Relaxed surfaces of HfTi2N3 (P63/mmc)

Miller indices refer to the conventional cell with roughly a = 3.1 Å, c = 30.2 Å. A slab's termination, or an adsorbate's site, needn't be the most stable one. Unless it was free, the lattice is the bulk crystal's, which may come from another functional.

A (10-18) slab (20 Hf, 60 N and 40 Ti atoms), relaxed in r2SCAN:
120
Lattice="3.0605 0 0 0 37.0113 0 0 0 25.4144" pbc="T T F"
N 1.53 3.318 7.565
Hf 0 26.746 7.637
Ti 0 35.819 7.949
N 1.53 31.318 7.958
N 0 21.434 8.155
Ti 1.53 1.525 8.276
N 0 6.416 8.341
N 0 9.524 8.315
Hf 1.53 22.979 8.266
N 0 24.73 8.341
Hf 1.53 7.948 8.37
N 0 12.479 8.437
N 0 18.376 8.386
Hf 0 4.239 8.498
N 0 15.44 8.454
Ti 1.53 19.902 8.467
Ti 1.53 11.025 8.581
Ti 1.53 13.944 8.613
Ti 1.53 16.899 8.592
Ti 1.53 29.513 8.554
N 0 33.998 8.576
Ti 0 31.998 8.916
N 1.53 27.421 9.11
N 1.53 36.398 9.085
N 0 2.017 9.602
Hf 1.53 25.377 9.866
N 0 29.921 9.876
Ti 1.53 34.395 9.924
N 1.53 4.719 10.402
Hf 0 21.494 10.446
Hf 0 6.379 10.536
N 1.53 7.961 10.495
N 1.53 19.903 10.457
N 1.53 23.176 10.463
Ti 0 27.895 10.527
Ti 0 36.919 10.476
Ti 0 9.459 10.562
N 1.53 10.964 10.574
Ti 0 12.465 10.602
N 1.53 13.939 10.617
Ti 0 15.415 10.615
N 1.53 16.922 10.58
Ti 0 18.429 10.552
N 1.53 32.437 10.578
Hf 1.53 2.577 11.024
Ti 1.53 30.461 11.31
N 0 34.934 11.297
N 0 25.925 11.354
N 1.53 0.496 11.873
N 1.53 28.428 11.994
Ti 0 32.913 12.007
Hf 0 23.858 12.085
N 0 3.184 12.645
Hf 1.53 19.993 12.623
N 0 6.441 12.728
Ti 1.53 7.951 12.695
N 0 9.448 12.681
Ti 1.53 10.936 12.685
N 0 12.432 12.707
Ti 1.53 13.928 12.73
N 0 15.416 12.734
Ti 1.53 16.913 12.719
N 0 18.423 12.686
Ti 1.53 26.438 12.742
N 0 30.937 12.707
Ti 1.53 35.437 12.673
Hf 1.53 4.871 12.791
N 0 21.679 12.769
Hf 0 1.005 13.329
Ti 0 28.962 13.407
N 1.53 33.447 13.42
N 1.53 24.367 13.542
N 0 26.941 14.118
Ti 1.53 31.414 14.104
N 0 35.95 14.06
Hf 1.53 22.286 14.39
N 1.53 7.942 14.834
Ti 0 9.449 14.799
N 1.53 10.924 14.797
Ti 0 12.399 14.812
N 1.53 13.899 14.84
N 1.53 29.438 14.836
Ti 0 6.434 14.862
Ti 0 15.404 14.853
N 1.53 16.902 14.92
Hf 0 18.484 14.879
Ti 0 24.956 14.938
Ti 0 33.98 14.887
N 1.53 1.687 14.951
Hf 0 3.37 14.968
N 1.53 4.961 14.957
N 1.53 20.145 15.013
Ti 1.53 27.479 15.49
N 0 31.954 15.539
Hf 1.53 36.498 15.549
N 0 22.847 15.813
N 1.53 25.477 16.329
N 1.53 34.454 16.304
Ti 0 29.877 16.499
Ti 1.53 7.964 16.823
Ti 1.53 10.919 16.801
Ti 1.53 13.838 16.833
N 0 27.877 16.838
Ti 1.53 4.962 16.947
Hf 0 20.624 16.916
Ti 1.53 32.362 16.861
N 0 6.487 17.029
N 0 9.424 16.96
N 0 12.385 16.978
Hf 1.53 16.916 17.044
N 0 0.134 17.074
Hf 1.53 1.884 17.149
N 0 15.34 17.1
N 0 18.448 17.073
Ti 1.53 23.339 17.138
N 0 3.429 17.26
Ti 0 26.056 17.466
N 1.53 30.557 17.457
N 1.53 21.545 17.85
Hf 0 35.129 17.778

A (10-13) slab (16 Hf, 48 N and 32 Ti atoms), relaxed in r2SCAN with the first 54 atoms held:
96
Lattice="3.0605 0 0 1.5303 31.3601 0 0 0 29.6506" pbc="T T F"
Ti 1.53 16.174 11.779
N 1.53 9.879 11.956
N 3.061 28 12.139
N 3.061 14.761 12.322
N 1.53 25.447 12.383
Ti 3.061 8.466 12.499
N 3.061 22.895 12.628
Hf 3.061 2.791 12.838
N 1.53 19.992 12.78
Ti 1.53 13.356 12.868
Ti 1.53 0.158 13.061
N 1.53 7.103 13.055
Hf 3.061 18.359 13.266
Ti 1.53 28.924 13.295
N 3.061 11.984 13.421
Ti 3.061 26.403 13.548
Hf 3.061 5.609 13.577
N 1.53 16.865 13.787
Ti 1.53 23.81 13.781
Ti 1.53 10.611 13.975
Hf 3.061 21.177 14.004
N 1.53 3.976 14.062
N 3.061 1.073 14.215
Ti 3.061 15.502 14.343
N 3.061 9.207 14.52
N 3.061 29.881 14.459
N 1.53 27.328 14.703
N 1.53 14.089 14.886
N 3.061 24.775 14.947
Ti 1.53 7.794 15.063
N 1.53 22.223 15.192
N 3.061 19.32 15.344
Hf 1.53 2.119 15.402
Ti 3.061 12.684 15.431
N 3.061 6.43 15.619
Ti 1.53 30.846 15.625
Hf 1.53 17.687 15.829
Ti 3.061 28.252 15.859
N 1.53 11.312 15.985
Hf 1.53 4.937 16.141
Ti 1.53 25.731 16.111
Ti 3.061 23.138 16.345
N 3.061 16.193 16.351
Ti 3.061 9.939 16.539
N 3.061 3.304 16.626
Hf 1.53 20.505 16.568
N 1.53 0.401 16.779
Ti 1.53 14.83 16.907
N 1.53 29.209 17.023
N 1.53 8.535 17.084
N 3.061 26.656 17.267
N 3.061 13.417 17.45
N 1.53 24.103 17.511
Ti 3.061 7.122 17.627
N 3.061 24.507 7.748
N 1.53 21.247 7.799
Hf 3.061 19.751 8.199
Hf 3.061 22.633 8.493
N 1.53 18.207 8.621
Ti 1.53 25.18 8.764
Ti 3.061 16.848 9.361
N 1.53 15.388 9.784
N 1.53 23.517 9.941
N 3.061 26.206 9.929
N 3.061 20.595 10.204
Ti 3.061 14.052 10.47
Hf 1.53 19.022 10.733
N 1.53 12.623 10.86
Ti 1.53 26.98 11.123
N 3.061 17.524 11.244
Ti 3.061 24.507 11.237
Hf 1.53 21.866 11.37
Ti 3.061 11.295 11.553
Ti 1.53 12.002 17.852
Hf 3.061 1.44 18.023
N 1.53 5.777 18.161
Ti 3.061 30.117 18.235
Ti 1.53 27.602 18.351
N 3.061 10.674 18.547
Ti 3.061 25.116 18.507
Hf 3.061 4.279 18.666
Ti 1.53 9.251 18.934
N 1.53 2.711 19.182
N 1.53 31.197 19.466
N 3.061 7.914 19.619
N 3.061 28.515 19.582
N 1.53 25.894 19.676
Ti 1.53 6.462 20.037
N 3.061 5.104 20.778
Ti 3.061 26.959 20.807
Hf 1.53 0.689 20.883
Ti 1.53 29.388 21.085
Hf 1.53 3.565 21.199
N 3.061 2.091 21.585
N 1.53 27.624 21.783
N 3.061 30.296 21.827

A (10-13) slab (12 Hf, 36 N and 24 Ti atoms), relaxed in r2SCAN with the first 47 atoms held:
72
Lattice="3.0605 0 0 1.5303 31.3601 0 0 0 27.0867" pbc="T T F"
Hf 1.53 19.031 10.702
N 1.53 12.656 10.857
Ti 1.53 27.076 10.984
N 3.061 17.537 11.223
Ti 3.061 24.482 11.217
Ti 3.061 11.283 11.411
Hf 1.53 21.849 11.44
Ti 1.53 16.174 11.779
N 1.53 9.879 11.956
N 3.061 28 12.139
N 3.061 14.761 12.322
N 1.53 25.447 12.383
Ti 3.061 8.466 12.499
N 3.061 22.895 12.628
Hf 3.061 2.791 12.838
N 1.53 19.992 12.78
Ti 1.53 13.356 12.868
Ti 1.53 0.158 13.061
N 1.53 7.103 13.055
Hf 3.061 18.359 13.266
Ti 1.53 28.924 13.295
N 3.061 11.984 13.421
Ti 3.061 26.403 13.548
Hf 3.061 5.609 13.577
N 1.53 16.865 13.787
Ti 1.53 23.81 13.781
Ti 1.53 10.611 13.975
Hf 3.061 21.177 14.004
N 1.53 3.976 14.062
N 3.061 1.073 14.215
Ti 3.061 15.502 14.343
N 3.061 9.207 14.52
N 3.061 29.881 14.459
N 1.53 27.328 14.703
N 1.53 14.089 14.886
N 3.061 24.775 14.947
Ti 1.53 7.794 15.063
Hf 1.53 2.119 15.402
Ti 3.061 12.684 15.431
N 3.061 6.43 15.619
Ti 1.53 30.846 15.625
Ti 3.061 28.252 15.859
N 1.53 11.312 15.985
Hf 1.53 4.937 16.141
Ti 1.53 25.731 16.111
Ti 3.061 9.939 16.539
N 3.061 3.304 16.626
N 3.061 24.493 7.74
N 1.53 21.248 7.794
Hf 3.061 19.758 8.177
Hf 3.061 22.621 8.518
N 1.53 18.21 8.601
Ti 1.53 25.17 8.731
Ti 3.061 16.849 9.345
N 1.53 15.402 9.755
N 1.53 23.522 9.947
N 3.061 26.237 9.885
N 3.061 20.589 10.183
Ti 3.061 14.089 10.463
N 1.53 0.48 16.879
N 1.53 29.169 17.044
N 1.53 8.59 17.146
N 3.061 26.525 17.202
Ti 3.061 7.124 17.502
N 1.53 5.755 18.238
Hf 3.061 1.366 18.267
Ti 1.53 27.642 18.318
Ti 3.061 30.08 18.507
Hf 3.061 4.207 18.653
N 1.53 2.749 19.025
N 1.53 30.979 19.24
N 3.061 28.317 19.261

A (10-13) slab (12 Hf, 36 N and 24 Ti atoms), relaxed in r2SCAN with the first 57 atoms held:
72
Lattice="3.0605 0 0 1.5303 31.3601 0 0 0 27.0867" pbc="T T F"
N 1.53 21.248 6.544
N 3.061 24.493 6.49
Hf 3.061 19.758 6.927
Hf 3.061 22.621 7.268
N 1.53 18.21 7.351
Ti 1.53 25.17 7.481
Ti 3.061 16.849 8.095
N 1.53 15.402 8.505
N 3.061 26.237 8.635
N 1.53 23.522 8.697
N 3.061 20.589 8.933
Ti 3.061 14.089 9.213
Hf 1.53 19.031 9.452
N 1.53 12.656 9.607
Ti 1.53 27.076 9.734
N 3.061 17.537 9.973
Ti 3.061 24.482 9.967
Ti 3.061 11.283 10.161
Hf 1.53 21.849 10.19
Ti 1.53 16.174 10.529
N 1.53 9.879 10.706
N 3.061 28 10.889
N 3.061 14.761 11.072
N 1.53 25.447 11.133
Ti 3.061 8.466 11.249
N 3.061 22.895 11.378
N 1.53 19.992 11.53
Hf 3.061 2.791 11.588
Ti 1.53 13.356 11.618
Ti 1.53 0.158 11.811
N 1.53 7.103 11.805
Hf 3.061 18.359 12.016
Ti 1.53 28.924 12.045
N 3.061 11.984 12.171
Hf 3.061 5.609 12.327
Ti 3.061 26.403 12.298
N 1.53 16.865 12.537
Ti 1.53 23.81 12.531
Ti 1.53 10.611 12.725
N 1.53 3.976 12.812
Hf 3.061 21.177 12.754
N 3.061 1.073 12.965
Ti 3.061 15.502 13.093
N 3.061 29.881 13.209
N 3.061 9.207 13.27
N 1.53 27.328 13.453
N 1.53 14.089 13.636
N 3.061 24.775 13.697
Ti 1.53 7.794 13.813
Hf 1.53 2.119 14.152
Ti 3.061 12.684 14.181
N 3.061 6.43 14.369
Ti 1.53 30.846 14.375
Ti 3.061 28.252 14.609
N 1.53 11.312 14.735
Hf 1.53 4.937 14.891
Ti 1.53 25.731 14.861
Ti 3.061 9.883 15.128
N 3.061 3.383 15.398
N 1.53 0.495 15.636
N 1.53 8.572 15.836
N 1.53 29.175 15.794
N 3.061 26.527 15.953
Ti 3.061 7.131 16.242
Hf 3.061 1.373 17.027
N 1.53 5.765 16.984
Ti 1.53 27.646 17.067
Ti 3.061 30.085 17.257
Hf 3.061 4.223 17.419
N 1.53 2.759 17.781
N 3.061 28.323 18.01
N 1.53 30.986 17.992

A (10-13) slab (12 Hf, 36 N and 24 Ti atoms), relaxed in r2SCAN with the first 58 atoms held:
72
Lattice="3.0605 0 0 1.5303 31.3601 0 0 0 27.0867" pbc="T T F"
N 3.061 28.317 6.575
N 1.53 30.979 6.597
N 1.53 2.749 6.812
Hf 3.061 4.207 7.184
Ti 3.061 30.08 7.329
Ti 1.53 27.642 7.519
Hf 3.061 1.366 7.57
N 1.53 5.755 7.599
Ti 3.061 7.124 8.334
N 3.061 26.525 8.634
N 1.53 8.59 8.691
N 1.53 29.169 8.793
N 1.53 0.48 8.958
N 3.061 3.304 9.211
Ti 3.061 9.939 9.298
Hf 1.53 4.937 9.696
Ti 1.53 25.731 9.725
N 1.53 11.312 9.852
Ti 3.061 28.252 9.978
N 3.061 6.43 10.218
Ti 1.53 30.846 10.211
Hf 1.53 2.119 10.435
Ti 3.061 12.684 10.405
Ti 1.53 7.794 10.774
N 3.061 24.775 10.889
N 1.53 14.089 10.95
N 1.53 27.328 11.134
N 3.061 9.207 11.317
N 3.061 29.881 11.378
Ti 3.061 15.502 11.493
N 3.061 1.073 11.622
N 1.53 3.976 11.775
Hf 3.061 21.177 11.832
Ti 1.53 10.611 11.862
N 1.53 16.865 12.049
Ti 1.53 23.81 12.056
Hf 3.061 5.609 12.26
Ti 3.061 26.403 12.289
N 3.061 11.984 12.416
Ti 1.53 28.924 12.542
Hf 3.061 18.359 12.571
Ti 1.53 0.158 12.775
N 1.53 7.103 12.782
Hf 3.061 2.791 12.999
Ti 1.53 13.356 12.969
N 1.53 19.992 13.056
N 3.061 22.895 13.209
Ti 3.061 8.466 13.338
N 3.061 14.761 13.514
N 1.53 25.447 13.453
N 3.061 28 13.697
N 1.53 9.879 13.881
Ti 1.53 16.174 14.057
Ti 3.061 11.283 14.426
Hf 1.53 21.849 14.396
N 3.061 17.537 14.613
Ti 3.061 24.482 14.62
Ti 1.53 27.076 14.853
N 1.53 12.616 15.037
Hf 1.53 19.039 15.099
Ti 3.061 14.074 15.379
N 3.061 20.59 15.639
N 1.53 23.522 15.89
N 3.061 26.237 15.953
N 1.53 15.4 16.077
Ti 3.061 16.848 16.483
Ti 1.53 25.173 17.105
N 1.53 18.215 17.212
Hf 3.061 22.627 17.318
Hf 3.061 19.76 17.638
N 1.53 21.247 18.032
N 3.061 24.494 18.098

A (10-13) slab with H added as an adsorbate (1 H, 24 Hf, 72 N and 48 Ti atoms), relaxed in r2SCAN with the first 116 atoms held:
145
Lattice="6.1211 0 0 1.5303 31.3601 0 0 0 27.0867" pbc="T T F"
N 3.061 28.317 6.575
N 6.121 28.317 6.575
N 1.53 30.979 6.597
N 4.591 30.979 6.597
N 1.53 2.749 6.812
N 4.591 2.749 6.812
Hf 3.061 4.207 7.184
Hf 6.121 4.207 7.184
Ti 3.061 30.08 7.329
Ti 6.121 30.08 7.329
Ti 1.53 27.642 7.519
Ti 4.591 27.642 7.519
Hf 3.061 1.366 7.57
Hf 6.121 1.366 7.57
N 1.53 5.755 7.599
N 4.591 5.755 7.599
Ti 3.061 7.124 8.334
Ti 6.121 7.124 8.334
N 3.061 26.525 8.634
N 6.121 26.525 8.634
N 1.53 8.59 8.691
N 4.591 8.59 8.691
N 1.53 29.169 8.793
N 4.591 29.169 8.793
N 1.53 0.48 8.958
N 4.591 0.48 8.958
N 3.061 3.304 9.211
N 6.121 3.304 9.211
Ti 3.061 9.939 9.298
Ti 6.121 9.939 9.298
Hf 1.53 4.937 9.696
Hf 4.591 4.937 9.696
Ti 1.53 25.731 9.725
Ti 4.591 25.731 9.725
N 1.53 11.312 9.852
N 4.591 11.312 9.852
Ti 3.061 28.252 9.978
Ti 6.121 28.252 9.978
N 3.061 6.43 10.218
N 6.121 6.43 10.218
Ti 1.53 30.846 10.211
Ti 4.591 30.846 10.211
Hf 1.53 2.119 10.435
Hf 4.591 2.119 10.435
Ti 3.061 12.684 10.405
Ti 6.121 12.684 10.405
Ti 1.53 7.794 10.774
Ti 4.591 7.794 10.774
N 3.061 24.775 10.889
N 6.121 24.775 10.889
N 1.53 14.089 10.95
N 4.591 14.089 10.95
N 1.53 27.328 11.134
N 4.591 27.328 11.134
N 3.061 9.207 11.317
N 6.121 9.207 11.317
N 3.061 29.881 11.378
N 6.121 29.881 11.378
Ti 3.061 15.502 11.493
Ti 6.121 15.502 11.493
N 3.061 1.073 11.622
N 6.121 1.073 11.622
N 1.53 3.976 11.775
N 4.591 3.976 11.775
Hf 3.061 21.177 11.832
Hf 6.121 21.177 11.832
Ti 1.53 10.611 11.862
Ti 4.591 10.611 11.862
N 1.53 16.865 12.049
N 4.591 16.865 12.049
Ti 1.53 23.81 12.056
Ti 4.591 23.81 12.056
Hf 3.061 5.609 12.26
Hf 6.121 5.609 12.26
Ti 3.061 26.403 12.289
Ti 6.121 26.403 12.289
N 3.061 11.984 12.416
N 6.121 11.984 12.416
Ti 1.53 28.924 12.542
Ti 4.591 28.924 12.542
Hf 3.061 18.359 12.571
Hf 6.121 18.359 12.571
Ti 1.53 0.158 12.775
Ti 4.591 0.158 12.775
N 1.53 7.103 12.782
N 4.591 7.103 12.782
Hf 3.061 2.791 12.999
Hf 6.121 2.791 12.999
Ti 1.53 13.356 12.969
Ti 4.591 13.356 12.969
N 1.53 19.992 13.056
N 4.591 19.992 13.056
N 3.061 22.895 13.209
N 6.121 22.895 13.209
Ti 3.061 8.466 13.338
Ti 6.121 8.466 13.338
N 3.061 14.761 13.514
N 6.121 14.761 13.514
N 1.53 25.447 13.453
N 4.591 25.447 13.453
N 3.061 28 13.697
N 6.121 28 13.697
N 1.53 9.879 13.881
N 4.591 9.879 13.881
Ti 1.53 16.174 14.057
Ti 4.591 16.174 14.057
Ti 3.061 11.283 14.426
Ti 6.121 11.283 14.426
Hf 1.53 21.849 14.396
Hf 4.591 21.849 14.396
N 3.061 17.537 14.613
N 6.121 17.537 14.613
Ti 3.061 24.482 14.62
Ti 6.121 24.482 14.62
Ti 1.53 27.076 14.853
Ti 4.591 27.076 14.853
H 1.53 1.805 13.946
N 1.53 12.615 15.037
N 4.591 12.615 15.037
Hf 1.531 19.038 15.099
Hf 4.591 19.039 15.099
Ti 3.061 14.072 15.381
Ti 6.121 14.072 15.381
N 3.061 20.592 15.642
N 6.122 20.592 15.643
N 1.53 23.522 15.891
N 4.59 23.522 15.891
N 3.061 26.237 15.952
N 6.121 26.238 15.952
N 1.53 15.401 16.076
N 4.591 15.401 16.076
Ti 3.061 16.846 16.483
Ti 6.121 16.846 16.482
Ti 1.531 25.172 17.107
Ti 4.591 25.172 17.106
N 1.531 18.217 17.214
N 4.591 18.217 17.214
Hf 3.061 22.628 17.319
Hf 6.121 22.628 17.318
Hf 3.061 19.761 17.641
Hf 6.121 19.761 17.642
N 1.53 21.247 18.033
N 4.591 21.246 18.033
N 3.061 24.496 18.1
N 6.121 24.496 18.099

A (10-13) slab with H added as an adsorbate (1 H, 24 Hf, 72 N and 48 Ti atoms), relaxed in r2SCAN with the first 116 atoms held:
145
Lattice="6.1211 0 0 1.5303 31.3601 0 0 0 27.0867" pbc="T T F"
N 3.061 28.317 6.575
N 6.121 28.317 6.575
N 1.53 30.979 6.597
N 4.591 30.979 6.597
N 1.53 2.749 6.812
N 4.591 2.749 6.812
Hf 3.061 4.207 7.184
Hf 6.121 4.207 7.184
Ti 3.061 30.08 7.329
Ti 6.121 30.08 7.329
Ti 1.53 27.642 7.519
Ti 4.591 27.642 7.519
Hf 3.061 1.366 7.57
Hf 6.121 1.366 7.57
N 1.53 5.755 7.599
N 4.591 5.755 7.599
Ti 3.061 7.124 8.334
Ti 6.121 7.124 8.334
N 3.061 26.525 8.634
N 6.121 26.525 8.634
N 1.53 8.59 8.691
N 4.591 8.59 8.691
N 1.53 29.169 8.793
N 4.591 29.169 8.793
N 1.53 0.48 8.958
N 4.591 0.48 8.958
N 3.061 3.304 9.211
N 6.121 3.304 9.211
Ti 3.061 9.939 9.298
Ti 6.121 9.939 9.298
Hf 1.53 4.937 9.696
Hf 4.591 4.937 9.696
Ti 1.53 25.731 9.725
Ti 4.591 25.731 9.725
N 1.53 11.312 9.852
N 4.591 11.312 9.852
Ti 3.061 28.252 9.978
Ti 6.121 28.252 9.978
N 3.061 6.43 10.218
N 6.121 6.43 10.218
Ti 1.53 30.846 10.211
Ti 4.591 30.846 10.211
Hf 1.53 2.119 10.435
Hf 4.591 2.119 10.435
Ti 3.061 12.684 10.405
Ti 6.121 12.684 10.405
Ti 1.53 7.794 10.774
Ti 4.591 7.794 10.774
N 3.061 24.775 10.889
N 6.121 24.775 10.889
N 1.53 14.089 10.95
N 4.591 14.089 10.95
N 1.53 27.328 11.134
N 4.591 27.328 11.134
N 3.061 9.207 11.317
N 6.121 9.207 11.317
N 3.061 29.881 11.378
N 6.121 29.881 11.378
Ti 3.061 15.502 11.493
Ti 6.121 15.502 11.493
N 3.061 1.073 11.622
N 6.121 1.073 11.622
N 1.53 3.976 11.775
N 4.591 3.976 11.775
Hf 3.061 21.177 11.832
Hf 6.121 21.177 11.832
Ti 1.53 10.611 11.862
Ti 4.591 10.611 11.862
N 1.53 16.865 12.049
N 4.591 16.865 12.049
Ti 1.53 23.81 12.056
Ti 4.591 23.81 12.056
Hf 3.061 5.609 12.26
Hf 6.121 5.609 12.26
Ti 3.061 26.403 12.289
Ti 6.121 26.403 12.289
N 3.061 11.984 12.416
N 6.121 11.984 12.416
Ti 1.53 28.924 12.542
Ti 4.591 28.924 12.542
Hf 3.061 18.359 12.571
Hf 6.121 18.359 12.571
Ti 1.53 0.158 12.775
Ti 4.591 0.158 12.775
N 1.53 7.103 12.782
N 4.591 7.103 12.782
Hf 3.061 2.791 12.999
Hf 6.121 2.791 12.999
Ti 1.53 13.356 12.969
Ti 4.591 13.356 12.969
N 1.53 19.992 13.056
N 4.591 19.992 13.056
N 3.061 22.895 13.209
N 6.121 22.895 13.209
Ti 3.061 8.466 13.338
Ti 6.121 8.466 13.338
N 3.061 14.761 13.514
N 6.121 14.761 13.514
N 1.53 25.447 13.453
N 4.591 25.447 13.453
N 3.061 28 13.697
N 6.121 28 13.697
N 1.53 9.879 13.881
N 4.591 9.879 13.881
Ti 1.53 16.174 14.057
Ti 4.591 16.174 14.057
Ti 3.061 11.283 14.426
Ti 6.121 11.283 14.426
Hf 1.53 21.849 14.396
Hf 4.591 21.849 14.396
N 3.061 17.537 14.613
N 6.121 17.537 14.613
Ti 3.061 24.482 14.62
Ti 6.121 24.482 14.62
Ti 1.53 27.076 14.853
Ti 4.591 27.076 14.853
H 1.53 30.589 13.63
N 1.53 12.616 15.037
N 4.591 12.616 15.037
Hf 1.531 19.038 15.099
Hf 4.591 19.038 15.099
Ti 3.061 14.072 15.381
Ti 6.122 14.072 15.381
N 3.06 20.591 15.642
N 6.122 20.591 15.642
N 1.53 23.519 15.891
N 4.591 23.521 15.891
N 3.062 26.236 15.952
N 6.12 26.236 15.951
N 1.531 15.4 16.076
N 4.591 15.4 16.076
Ti 3.061 16.845 16.482
Ti 6.122 16.846 16.482
Ti 1.531 25.171 17.104
Ti 4.591 25.173 17.106
N 1.532 18.216 17.214
N 4.592 18.216 17.213
Hf 3.061 22.626 17.319
Hf 6.122 22.627 17.318
Hf 3.062 19.76 17.641
Hf 6.122 19.76 17.641
N 1.531 21.246 18.034
N 4.592 21.246 18.033
N 3.061 24.494 18.098
N 6.121 24.495 18.098

A (10-13) slab with H added as an adsorbate (1 H, 24 Hf, 72 N and 48 Ti atoms), relaxed in r2SCAN with the first 114 atoms held:
145
Lattice="6.1211 0 0 1.5303 31.3601 0 0 0 27.0867" pbc="T T F"
N 1.53 21.248 6.544
N 4.591 21.248 6.544
N 3.061 24.493 6.49
N 6.121 24.493 6.49
Hf 3.061 19.758 6.927
Hf 6.121 19.758 6.927
Hf 3.061 22.621 7.268
Hf 6.121 22.621 7.268
N 1.53 18.21 7.351
N 4.591 18.21 7.351
Ti 1.53 25.17 7.481
Ti 4.591 25.17 7.481
Ti 3.061 16.849 8.095
Ti 6.121 16.849 8.095
N 1.53 15.402 8.505
N 4.591 15.402 8.505
N 3.061 26.237 8.635
N 6.121 26.237 8.635
N 1.53 23.522 8.697
N 4.591 23.522 8.697
N 3.061 20.589 8.933
N 6.121 20.589 8.933
Ti 3.061 14.089 9.213
Ti 6.121 14.089 9.213
Hf 1.53 19.031 9.452
Hf 4.591 19.031 9.452
N 1.53 12.656 9.607
N 4.591 12.656 9.607
Ti 1.53 27.076 9.734
Ti 4.591 27.076 9.734
N 3.061 17.537 9.973
N 6.121 17.537 9.973
Ti 3.061 24.482 9.967
Ti 6.121 24.482 9.967
Ti 3.061 11.283 10.161
Ti 6.121 11.283 10.161
Hf 1.53 21.849 10.19
Hf 4.591 21.849 10.19
Ti 1.53 16.174 10.529
Ti 4.591 16.174 10.529
N 1.53 9.879 10.706
N 4.591 9.879 10.706
N 3.061 28 10.889
N 6.121 28 10.889
N 3.061 14.761 11.072
N 6.121 14.761 11.072
N 1.53 25.447 11.133
N 4.591 25.447 11.133
Ti 3.061 8.466 11.249
Ti 6.121 8.466 11.249
N 3.061 22.895 11.378
N 6.121 22.895 11.378
N 1.53 19.992 11.53
N 4.591 19.992 11.53
Hf 3.061 2.791 11.588
Hf 6.121 2.791 11.588
Ti 1.53 13.356 11.618
Ti 4.591 13.356 11.618
Ti 1.53 0.158 11.811
Ti 4.591 0.158 11.811
N 1.53 7.103 11.805
N 4.591 7.103 11.805
Hf 3.061 18.359 12.016
Hf 6.121 18.359 12.016
Ti 1.53 28.924 12.045
Ti 4.591 28.924 12.045
N 3.061 11.984 12.171
N 6.121 11.984 12.171
Hf 3.061 5.609 12.327
Hf 6.121 5.609 12.327
Ti 3.061 26.403 12.298
Ti 6.121 26.403 12.298
N 1.53 16.865 12.537
N 4.591 16.865 12.537
Ti 1.53 23.81 12.531
Ti 4.591 23.81 12.531
Ti 1.53 10.611 12.725
Ti 4.591 10.611 12.725
N 1.53 3.976 12.812
N 4.591 3.976 12.812
Hf 3.061 21.177 12.754
Hf 6.121 21.177 12.754
N 3.061 1.073 12.965
N 6.121 1.073 12.965
Ti 3.061 15.502 13.093
Ti 6.121 15.502 13.093
N 3.061 29.881 13.209
N 6.121 29.881 13.209
N 3.061 9.207 13.27
N 6.121 9.207 13.27
N 1.53 27.328 13.453
N 4.591 27.328 13.453
N 1.53 14.089 13.636
N 4.591 14.089 13.636
N 3.061 24.775 13.697
N 6.121 24.775 13.697
Ti 1.53 7.794 13.813
Ti 4.591 7.794 13.813
Hf 1.53 2.119 14.152
Hf 4.591 2.119 14.152
Ti 3.061 12.684 14.181
Ti 6.121 12.684 14.181
N 3.061 6.43 14.369
N 6.121 6.43 14.369
Ti 1.53 30.846 14.375
Ti 4.591 30.846 14.375
Ti 3.061 28.252 14.609
Ti 6.121 28.252 14.609
N 1.53 11.312 14.735
N 4.591 11.312 14.735
Hf 1.53 4.937 14.891
Hf 4.591 4.937 14.891
Ti 1.53 25.731 14.861
Ti 4.591 25.731 14.861
H 1.53 22.103 13.742
Ti 3.06 9.884 15.129
Ti 6.121 9.884 15.129
N 3.06 3.384 15.399
N 6.121 3.384 15.399
N 1.53 0.498 15.638
N 4.591 0.498 15.638
N 1.53 8.571 15.836
N 4.591 8.571 15.836
N 1.53 29.175 15.794
N 4.591 29.175 15.794
N 3.06 26.529 15.955
N 6.121 26.53 15.955
Ti 3.061 7.136 16.24
Ti 6.122 7.137 16.24
Hf 3.06 1.373 17.027
Hf 6.121 1.373 17.027
N 1.53 5.763 16.984
N 4.59 5.763 16.984
Ti 1.53 27.647 17.066
Ti 4.591 27.647 17.067
Ti 3.06 30.085 17.26
Ti 6.121 30.085 17.26
Hf 3.06 4.223 17.421
Hf 6.121 4.223 17.421
N 1.53 2.759 17.783
N 4.591 2.759 17.783
N 3.06 28.326 18.012
N 6.121 28.326 18.012
N 1.53 30.987 17.994
N 4.59 30.987 17.994
